Relaxed point defects in SmAlO3 (Pnma)

Each is one defect in a periodic cell, named by the atoms that it adds and removes. Nearby atoms may have rearranged, and its site needn't be the most stable one. Unless it was free, the lattice is the bulk crystal's, which may come from another functional.

One interstitial Li atom (Al16LiO48Sm16, charge +1), loosely relaxed in r2SCAN:
81
Lattice="0 0 10.5671 -5.2914 7.47 5.2835 -5.2914 -7.47 5.2835" pbc="T T T"
Sm -2.472 1.853 2.664
O -3.807 -4.013 3.844
O -1.204 0.255 4.086
O -2.637 -1.853 4.93
Al -2.67 3.723 5.248
Sm -5.169 -5.61 5.26
Al -2.659 -3.746 5.31
Al -2.67 0.01 5.266
Sm -5.157 1.868 5.281
O -2.699 1.868 5.611
O -4.14 3.989 6.427
O -4.116 -3.44 6.501
O -4.132 -0.236 6.463
O -6.735 -3.465 6.74
O -1.473 -0.241 6.729
O -6.777 -0.217 6.795
O -5.313 -5.611 7.588
O -5.329 1.883 7.644
Al -5.31 -3.711 7.935
Sm -2.806 -1.844 7.887
Sm -2.403 1.862 7.891
Al -5.312 3.762 7.889
Al -5.309 7.44 7.914
Al -5.301 0.007 7.953
Sm -7.78 1.868 7.974
O -5.26 -1.834 8.303
O -5.264 5.584 8.288
O -3.725 3.521 9.034
O -3.76 0.279 9.069
O -3.883 -3.964 9.157
O -6.502 -4.019 9.361
O -1.147 0.222 9.375
O -6.449 3.473 9.413
O -6.437 0.337 9.531
O -7.919 -1.911 10.145
O -2.594 -1.876 10.216
Sm -4.808 2.002 10.293
Sm -5.183 -5.616 10.545
Al -8.073 -0.125 10.533
Al -2.674 -3.729 10.591
Sm -5.463 -1.871 10.618
Al -2.615 -0.027 10.557
Sm -5.495 5.613 10.61
O -2.576 1.883 10.871
O -8.109 1.834 11.001
Li -6.546 1.141 11.375
O -9.461 -0.348 11.726
O -4.125 -0.228 11.716
O -4.099 3.961 11.682
O -4.11 -3.455 11.775
O -6.764 -3.482 12.012
O -1.482 -0.269 12.026
O -6.788 4.041 12.02
O -6.836 -0.396 12.053
O -5.478 1.839 12.688
O -5.324 -5.606 12.864
Al -5.268 -3.721 13.216
Sm -8.12 -1.9 13.202
Sm -2.801 -1.856 13.177
Al -5.307 0.002 13.212
Al -5.331 3.685 13.153
Al -5.28 7.448 13.198
Sm -7.926 1.912 13.376
O -5.236 5.568 13.512
O -5.211 -1.853 13.561
O -3.872 3.402 14.342
O -9.142 0.226 14.398
O -3.856 0.305 14.376
O -6.424 -3.971 14.658
O -6.483 0.3 14.672
O -6.502 3.444 14.654
O -7.831 -1.849 15.525
Al -7.841 -3.685 15.836
Sm -5.474 5.56 15.83
Sm -5.401 -1.841 15.877
Al -7.943 0.002 15.865
O -8.035 1.87 16.192
O -9.415 -0.283 17.021
O -6.771 3.98 17.308
Sm -8.12 -1.895 18.4
O -9.109 0.239 19.643

One interstitial Li atom (Al16LiO48Sm16, charge -1), loosely relaxed in r2SCAN:
81
Lattice="0 0 10.5671 -5.2914 7.47 5.2835 -5.2914 -7.47 5.2835" pbc="T T T"
Al -0.055 -0.051 2.643
O -3.954 -3.797 3.982
O -1.358 0.312 3.96
O -2.452 -1.877 5.016
Sm -5.291 -5.602 5.283
Al -2.67 -0.009 5.266
Sm -5.287 1.87 5.282
Al -2.669 3.739 5.265
O -2.862 1.865 5.524
O -6.595 -3.606 6.588
O -3.975 -3.392 6.64
O -4.004 -0.356 6.555
O -1.329 -0.054 6.609
O -6.63 0.005 6.629
O -3.978 4.089 6.577
O -5.235 -5.608 7.663
O -5.015 1.867 7.682
Al -5.338 -3.692 7.926
Sm -7.938 -1.871 7.928
Sm -2.618 -1.86 7.891
Al -5.282 -0.022 7.901
Sm -7.932 1.854 7.939
Sm -2.553 1.862 7.895
Al -5.286 3.753 7.897
O -5.529 -1.846 8.212
O -5.542 5.575 8.207
O -6.675 -4.049 9.214
O -3.878 0.013 9.18
O -9.214 0.057 9.237
O -6.591 3.363 9.245
O -3.906 3.735 9.207
O -4.042 -3.761 9.292
O -1.251 0.304 9.264
O -6.563 0.359 9.28
Sm -4.925 1.866 10.229
O -7.746 -1.863 10.306
O -2.404 -1.897 10.273
Sm -5.379 -5.601 10.587
Al -2.649 -3.723 10.585
Sm -5.314 -1.888 10.58
Al -2.586 -0.053 10.551
Al -7.936 0.015 10.59
Al -7.931 3.716 10.583
Sm -5.306 5.598 10.582
O -2.687 1.867 10.815
O -8.201 1.866 10.936
O -3.976 -0.343 11.819
O -6.599 -3.688 11.87
O -3.937 -3.383 11.919
O -9.3 -0.352 11.9
O -6.651 -0.067 11.921
O -1.346 -0.136 11.903
Li -6.627 1.872 11.852
O -6.608 3.799 11.879
O -3.938 4.072 11.854
O -5.048 1.865 12.816
O -5.065 -5.607 12.955
Al -5.262 -3.731 13.213
Sm -7.916 -1.873 13.188
Sm -2.656 -1.853 13.211
Al -5.299 0.017 13.179
Sm -2.656 1.859 13.198
Al -5.294 3.714 13.178
O -5.483 -1.861 13.457
Sm -8.251 1.855 13.522
O -5.483 5.589 13.463
O -6.568 -4.05 14.524
O -3.971 0.059 14.485
O -6.61 0.363 14.547
O -6.64 3.365 14.514
O -4.005 3.667 14.521
O -9.308 -0.006 14.552
O -7.683 -1.843 15.567
Al -7.874 -3.685 15.837
Sm -5.278 -1.884 15.828
Sm -5.288 5.603 15.832
Al -7.935 -0.021 15.875
O -8.206 1.862 16.089
O -9.25 -0.363 17.18
O -6.6 3.723 17.155
Al -10.551 -0.014 18.497

One interstitial Li atom (Al16LiO48Sm16, charge -3), loosely relaxed in r2SCAN:
81
Lattice="0 0 10.5671 -5.2914 7.47 5.2835 -5.2914 -7.47 5.2835" pbc="T T T"
Al -0.061 -0.051 2.637
O -1.362 0.311 3.948
O -3.974 -3.744 4
O -2.432 -1.874 5.037
Sm -5.265 -5.598 5.268
Sm -5.266 -1.867 5.262
Al -2.658 -0.005 5.274
Al -2.662 3.736 5.271
O -2.9 1.865 5.49
O -6.576 -3.592 6.569
O -3.971 -0.361 6.586
O -6.609 -0.003 6.602
O -1.317 -0.042 6.6
O -3.961 4.095 6.599
O -3.953 -3.398 6.654
O -5.298 -5.607 7.61
O -5.029 1.868 7.696
Al -5.347 -3.693 7.918
Sm -7.947 -1.862 7.936
Sm -2.621 -1.886 7.917
Al -5.28 -0.029 7.899
Sm -7.891 1.86 7.912
Sm -2.592 1.857 7.879
Al -5.285 3.763 7.896
O -5.545 -1.848 8.188
O -5.561 5.576 8.187
O -6.678 -4.044 9.205
O -3.899 -0.059 9.2
O -6.583 0.333 9.243
O -6.6 3.389 9.223
O -3.924 3.808 9.223
O -4.053 -3.683 9.3
O -9.243 0.004 9.263
O -1.276 0.316 9.253
Sm -4.918 1.863 10.219
O -7.725 -1.866 10.314
O -2.386 -1.892 10.291
Sm -5.331 -5.601 10.589
Al -2.65 -3.707 10.582
Sm -5.302 -1.848 10.577
Al -7.923 0.018 10.587
Al -2.582 -0.048 10.561
Al -7.917 3.71 10.584
Sm -5.299 5.573 10.574
O -8.185 1.865 10.891
O -2.658 1.866 10.868
O -6.595 -3.699 11.862
O -3.943 -3.383 11.912
O -9.276 -0.349 11.915
O -3.952 -0.341 11.851
O -6.616 -0.094 11.888
O -1.322 -0.15 11.881
Li -6.622 1.869 11.895
O -6.575 3.82 11.851
O -3.923 4.071 11.874
O -5.046 1.863 12.875
O -5.028 -5.607 12.986
Al -5.273 -3.739 13.206
Sm -2.668 -1.872 13.223
Sm -7.915 -1.846 13.202
Al -5.304 0.014 13.183
Sm -2.669 1.855 13.214
Al -5.299 3.714 13.183
O -5.499 -1.871 13.445
O -5.5 5.595 13.45
Sm -8.335 1.859 13.562
O -6.592 -4.062 14.511
O -3.978 0.002 14.501
O -6.644 0.338 14.519
O -6.664 3.393 14.498
O -4.003 3.722 14.524
O -9.321 -0.081 14.563
O -7.663 -1.849 15.577
Al -7.869 -3.69 15.844
Sm -5.325 1.866 15.84
Sm -5.279 5.593 15.831
Al -7.938 -0.038 15.868
O -8.189 1.861 16.066
O -6.593 3.731 17.143
O -9.245 -0.364 17.184
Al -10.561 -0.008 18.493

One interstitial Li atom (Al16LiO48Sm16, charge -2, atomic moments summing to 0.8 μB), loosely relaxed in r2SCAN:
81
Lattice="0 0 10.5671 -5.2914 7.47 5.2835 -5.2914 -7.47 5.2835" pbc="T T T"
O -1.351 -0.089 1.364
Sm -2.628 -1.852 2.63
Sm -2.642 1.847 2.646
O -3.926 0.071 3.936
O -1.284 0.331 3.979
O -3.942 3.601 3.965
O -2.391 -1.85 5.021
Sm -5.26 -5.088 5.283
Al -2.615 0.004 5.295
Sm -5.251 1.822 5.295
O -2.781 1.856 5.572
O -3.946 -3.385 6.601
O -3.944 -0.333 6.614
O -1.312 -0.061 6.639
O -6.628 -0.05 6.628
O -6.636 3.736 6.66
O -3.841 3.976 6.727
O -5.093 -5.581 7.633
O -5.071 1.852 7.692
Sm -2.609 -1.856 7.921
Sm -7.915 -1.824 7.914
Al -5.266 0.002 7.934
Sm -7.927 1.877 7.932
Sm -2.643 1.878 7.938
Al -5.29 -3.706 7.951
Al -5.282 3.705 7.99
O -5.46 -1.852 8.226
O -5.474 5.575 8.212
O -6.612 -4.096 9.209
O -3.976 -3.806 9.249
O -9.202 0.103 9.198
O -3.923 0.082 9.245
O -6.586 0.325 9.263
O -1.273 0.423 9.279
O -6.61 3.366 9.261
O -4.034 3.662 9.339
O -7.737 -1.885 10.274
O -2.428 -1.875 10.282
Sm -5.271 -5.599 10.545
Al -7.872 -3.761 10.553
Al -2.676 -3.743 10.569
Sm -5.288 -1.827 10.582
Li -10.568 0.016 10.569
Al -7.955 0.005 10.563
Al -2.6 0.017 10.567
Sm -5.264 1.85 10.552
Al -7.878 3.767 10.562
Al -2.684 3.784 10.578
Sm -5.279 5.621 10.591
O -8.13 1.898 10.843
O -2.814 1.908 10.857
O -6.521 -3.642 11.792
O -3.944 -3.342 11.869
O -9.28 -0.401 11.852
O -3.968 -0.301 11.867
O -6.631 -0.055 11.885
O -6.579 3.825 11.882
O -3.943 4.119 11.922
O -5.078 -5.551 12.924
O -5.094 1.875 12.908
Al -5.271 -3.68 13.139
Al -5.276 -7.441 13.233
Sm -7.91 -1.853 13.191
Al -10.57 -0.006 13.181
Al -5.288 0.021 13.196
Sm -7.946 1.88 13.208
Al -5.264 3.729 13.18
O -5.485 -1.828 13.438
O -5.466 5.604 13.495
O -6.715 -3.951 14.403
O -3.917 -3.709 14.47
O -9.242 0.09 14.49
O -6.611 0.356 14.517
O -6.608 3.408 14.529
O -7.776 -1.832 15.557
Sm -5.305 -1.798 15.836
Al -7.94 0.02 15.836
Sm -5.297 5.118 15.846
O -8.16 1.874 16.112
O -6.614 -3.574 17.167
O -9.272 -0.307 17.15

One interstitial Li atom (Al16LiO48Sm16, atomic moments summing to 0.8 μB), loosely relaxed in r2SCAN:
81
Lattice="0 0 10.5671 -5.2914 7.47 5.2835 -5.2914 -7.47 5.2835" pbc="T T T"
O -1.479 -0.179 1.512
Sm -2.445 1.899 2.665
O -1.157 0.285 4.11
O -2.586 -1.868 4.869
Sm -5.133 -5.603 5.242
Al -2.639 0.036 5.232
Sm -5.134 1.862 5.242
O -2.675 1.872 5.615
O -4.197 -3.517 6.323
O -4.196 -0.219 6.325
Li -3.471 -1.869 6.428
O -4.114 3.944 6.466
O -1.502 -0.295 6.739
O -6.77 3.913 6.796
O -5.314 -5.56 7.586
O -5.313 1.825 7.586
Al -5.288 -7.444 7.934
Al -5.245 -3.684 7.896
Al -5.245 -0.053 7.896
Sm -7.735 1.831 7.949
Sm -2.524 1.844 7.943
Al -5.287 3.708 7.934
O -5.217 -1.868 8.238
O -5.246 5.602 8.243
Sm -2.248 -1.866 8.413
O -3.797 -3.959 9.116
O -3.798 0.223 9.117
O -3.83 3.446 9.095
O -6.461 -3.964 9.375
O -6.462 0.227 9.373
O -1.196 0.171 9.4
O -6.447 3.449 9.395
O -7.921 -1.869 10.242
Sm -5.152 -5.578 10.539
Sm -5.151 1.839 10.539
Al -7.93 3.697 10.515
Al -7.934 -3.736 10.563
Sm -5.406 -1.866 10.579
O -2.734 -1.868 10.588
Al -7.934 0 10.563
Al -2.667 0.048 10.649
Al -2.686 3.721 10.555
Sm -5.46 5.604 10.593
O -7.966 1.863 10.899
O -2.683 1.88 10.899
O -4.171 -3.57 11.747
O -4.169 -0.165 11.748
O -4.139 3.965 11.72
O -9.405 -0.21 11.751
O -6.774 -3.47 12.023
O -6.772 -0.267 12.021
O -6.794 4.029 12.023
O -5.424 -5.625 12.879
O -5.424 1.89 12.879
Sm -8.126 -1.865 13.12
Sm -2.83 -1.867 13.119
Al -5.308 -3.762 13.2
Al -5.308 0.025 13.2
Sm -7.815 1.884 13.226
Al -5.259 3.709 13.184
O -5.226 -1.869 13.515
O -5.149 5.602 13.503
O -3.803 -4.041 14.332
O -3.805 0.304 14.333
O -9.124 0.289 14.381
O -3.822 3.455 14.38
O -6.478 -3.97 14.67
O -6.479 0.234 14.669
O -6.487 3.564 14.684
O -7.96 -1.868 15.464
Sm -5.649 -1.866 15.789
Al -7.978 0.013 15.838
Al -7.958 3.687 15.933
Sm -5.433 5.605 15.936
O -7.974 1.854 16.183
O -9.43 -0.231 17.005
O -6.801 -3.454 17.303
O -6.8 -0.283 17.302
Sm -8.071 -1.867 18.484
Al -10.551 0.025 18.468
O -9.114 0.279 19.664
